Relaxed structures from a DFT study of the gas-phase ligand exchange Ru(EtCp)2 + AlH3 → RuH(EtCp) + AlH2(EtCp)

They can include metastable forms and fragments. Learned potentials proposed many of the starting structures.

A free molecule (7 C, 10 H and 1 Ru atoms, singlet), relaxed in ωB97X-D3(BJ):
18
pbc="F F F"
Ru 1.683 -0.635 0.144
C -0.564 2.312 -0.222
H -1.028 3.231 0.167
H 0.53 2.435 -0.199
H -0.877 2.204 -1.273
C -0.975 1.103 0.613
H -2.073 0.976 0.575
H -0.715 1.27 1.67
C -0.343 -0.19 0.179
C -0.069 -1.328 1.02
H -0.249 -1.38 2.094
C 0.412 -2.408 0.189
H 0.714 -3.395 0.542
C 0.474 -1.951 -1.144
H 0.828 -2.518 -2.005
C 0.054 -0.57 -1.155
H -0.003 0.064 -2.04
H 2.2 0.782 0.846

The reactants' complex (1 Al, 14 C, 21 H and 1 Ru atoms, singlet), relaxed in ωB97X-D3(BJ):
37
pbc="F F F"
Ru 0.651 -0.42 0.018
C -1.254 -2.056 2.895
H -1.853 -2.876 3.322
H -1.195 -1.261 3.655
H -1.793 -1.651 2.025
C 0.132 -2.55 2.491
H 0.042 -3.39 1.784
H 0.654 -2.951 3.378
C 1.011 -1.498 1.867
C 2.084 -1.749 0.949
H 2.356 -2.726 0.551
C 2.724 -0.508 0.645
H 3.574 -0.37 -0.023
C 2.053 0.522 1.378
H 2.305 1.581 1.37
C 1.001 -0.087 2.131
H 0.308 0.434 2.79
C -0.155 3.317 -0.383
H -0.541 4.267 0.017
H 0.237 3.519 -1.391
H 0.68 2.986 0.254
C -1.256 2.262 -0.427
H -2.061 2.602 -1.102
H -1.711 2.135 0.568
C -0.795 0.913 -0.904
C 0.287 0.637 -1.83
H 1.024 1.358 -2.187
C 0.314 -0.792 -2.078
H 1.002 -1.305 -2.746
C -0.755 -1.378 -1.337
H -1.026 -2.432 -1.337
C -1.426 -0.339 -0.621
H -2.302 -0.463 0.013
Al -0.999 1.012 -3.785
H -1.064 2.594 -3.559
H -2.324 0.168 -3.542
H 0.071 0.492 -4.849

An intermediate (1 Al, 14 C, 21 H and 1 Ru atoms, singlet), relaxed in ωB97X-D3(BJ):
37
pbc="F F F"
Ru -0.364 -0.002 -0.178
C -2.529 3.037 0.719
H -3.537 2.604 0.628
H -2.646 4.076 1.062
H -1.989 2.474 1.496
C -1.775 2.989 -0.607
H -2.337 3.555 -1.371
H -0.799 3.49 -0.507
C -1.542 1.604 -1.149
C -0.476 1.227 -2.015
H 0.305 1.893 -2.379
C -0.638 -0.167 -2.351
H 0.009 -0.748 -3.007
C -1.798 -0.644 -1.692
H -2.195 -1.656 -1.748
C -2.353 0.444 -0.924
H -3.262 0.406 -0.327
C 0.753 -3.592 0.262
H -0.316 -3.339 0.215
H 1.029 -3.701 1.324
H 0.896 -4.574 -0.215
C 1.6 -2.524 -0.427
H 2.65 -2.871 -0.462
H 1.274 -2.403 -1.472
C 1.618 -1.168 0.245
C 1.908 0.059 -0.396
H 2.015 0.154 -1.478
C 2.632 0.917 0.547
H 2.989 1.924 0.319
C 2.731 0.281 1.743
H 3.176 0.695 2.652
C 2.015 -1.01 1.691
H 2.423 -1.883 2.216
Al 0.116 -0.549 2.096
H -0.9 -1.248 0.795
H -0.58 -0.712 3.51
H -0.103 0.964 1.183
